Relaxed crystal structures

Rb3YNb2O8 (P-3m1), relaxed in r2SCAN:
{"group": "P-3m1", "cell": {"a": 6.191, "c": 7.905}, "sites": [["Y", "1a", 0, 0, 0], ["Rb", "1b", 0, 0, 0.5], ["Rb", "2d", "1/3", "2/3", 0.8182], ["Nb", "2d", "1/3", "2/3", 0.2556], ["O", "2d", "1/3", "2/3", 0.4819], ["O", "6i", 0.1701, -0.1701, 0.1707]]}

RbBeNbO4 (Pna21), relaxed in r2SCAN:
{"group": "Pna2_1", "cell": {"a": 8.806, "b": 9.432, "c": 5.472}, "sites": [["Rb", "4a", 0.508, 0.793, 0.25], ["Nb", "4a", 0.1916, 0.0769, 0.2767], ["Be", "4a", 0.299, 0.4134, 0.276], ["O", "4a", -0.0158, 0.0757, 0.2713], ["O", "4a", 0.2541, 0.2552, 0.3716], ["O", "4a", 0.2658, -0.0539, 0.5012], ["O", "4a", 0.268, 0.0309, -0.0281]]}

RbMgNbO4 (Pna21), relaxed in r2SCAN:
{"group": "Pna2_1", "cell": {"a": 8.901, "b": 9.908, "c": 5.916}, "sites": [["Rb", "4a", 0.504, 0.7711, 0.25], ["Nb", "4a", 0.2086, 0.0745, 0.2681], ["Mg", "4a", 0.2898, 0.4189, 0.2679], ["O", "4a", 0.0048, 0.0568, 0.2459], ["O", "4a", 0.2528, 0.2415, 0.3929], ["O", "4a", 0.2815, -0.0589, 0.4591], ["O", "4a", 0.2882, 0.0527, -0.0195]]}

RbBaNbO4 (Pnma), relaxed in r2SCAN:
{"group": "Pnma", "cell": {"a": 7.986, "b": 6.293, "c": 10.741}, "sites": [["Rb", "4c", 0.6605, 0.25, 0.4246], ["Ba", "4c", 0.0031, 0.25, 0.706], ["Nb", "4c", 0.2217, 0.25, 0.4159], ["O", "4c", -0.0041, 0.25, 0.4439], ["O", "4c", 0.3229, 0.25, 0.5715], ["O", "8d", 0.2795, 0.0065, 0.3278]]}

RbBaNbO4 (P212121), relaxed in r2SCAN:
{"group": "P2_12_12_1", "cell": {"a": 6.286, "b": 7.977, "c": 10.716}, "sites": [["Rb", "4a", 0.0163, 0.0848, 0.0754], ["Ba", "4a", 0.0196, 0.2476, 0.7056], ["Nb", "4a", 0.0146, 0.5278, 0.0844], ["O", "4a", 0.0042, 0.425, 0.9292], ["O", "4a", 0.081, 0.7491, 0.057], ["O", "4a", 0.2422, 0.4472, 0.1759], ["O", "4a", 0.2384, 0.9935, 0.3286]]}

RbSrNbO4 (P212121), relaxed in r2SCAN:
{"group": "P2_12_12_1", "cell": {"a": 6.086, "b": 7.671, "c": 10.393}, "sites": [["Rb", "4a", 0.0136, 0.0864, 0.078], ["Sr", "4a", 0.0181, 0.2487, 0.709], ["Nb", "4a", 0.0187, 0.5317, 0.0821], ["O", "4a", 0.0094, 0.422, 0.9233], ["O", "4a", 0.1271, 0.7527, 0.0528], ["O", "4a", 0.2399, 0.4366, 0.181], ["O", "4a", 0.2446, 1.0028, 0.3278]]}

Ba3Nb2O8 (C2/m), relaxed in r2SCAN:
{"group": "C2/m", "cell": {"a": 10.497, "b": 6.073, "c": 14.606, "beta": 103.86}, "sites": [["Ba", "4i", 0.1466, 0, 0.4501], ["Ba", "4i", 0.2668, 0, 0.7499], ["Ba", "4i", 0.3479, 0, 0.0501], ["Nb", "4i", 0.0497, 0, 0.1416], ["Nb", "4i", 0.4542, 0, 0.3583], ["O", "4i", 0.1212, 0, 0.2697], ["O", "4i", 0.1322, 0, 0.8921], ["O", "4i", 0.3673, 0, 0.5882], ["O", "4i", 0.4442, 0, 0.2305], ["O", "8j", 0.115, 0.2457, 0.0932], ["O", "8j", 0.116, 0.2463, 0.603]]}

Ba3Nb2O8 (C2/c), relaxed in r2SCAN:
{"group": "C2/c", "cell": {"a": 10.599, "b": 6.045, "c": 14.605, "beta": 104.34}, "sites": [["Ba", "4e", 0, 0.2132, 0.25], ["Ba", "8f", 0.1005, 0.2535, 0.55], ["Nb", "8f", 0.2031, 0.2499, 0.8587], ["O", "8f", 0.1174, 0.283, 0.1003], ["O", "8f", 0.1262, 0.0267, 0.9126], ["O", "8f", 0.1484, 0.4771, 0.3926], ["O", "8f", 0.1515, 0.1913, 0.7311]]}

RbBaNbO4 (P4/nmm), relaxed in r2SCAN:
{"group": "P4/nmm", "origin": 2, "cell": {"a": 4.053, "c": 13.962}, "sites": [["Rb", "2c", 0.25, 0.25, 0.5937], ["Ba", "2c", 0.25, 0.25, 0.9006], ["Nb", "2c", 0.25, 0.25, 0.2478], ["O", "2c", 0.25, 0.25, 0.0957], ["O", "2c", 0.25, 0.25, 0.38], ["O", "4f", 0.75, 0.25, 0.2375]]}

RbBaNbO4 (P21/c), relaxed in r2SCAN:
{"group": "P2_1/n", "cell": {"a": 6.286, "b": 7.979, "c": 10.734, "beta": 93}, "sites": [["Rb", "4e", 0.2666, 0.34, 0.5747], ["Ba", "4e", 0.2756, 0.9989, 0.2953], ["Nb", "4e", 0.242, 0.7767, 0.5838], ["O", "4e", 0.2807, 0.0018, 0.5615], ["O", "4e", -0.0009, 0.7349, 0.6717], ["O", "4e", 0.4858, 0.6972, 0.6684], ["O", "4e", 0.2215, 0.6812, 0.4259]]}
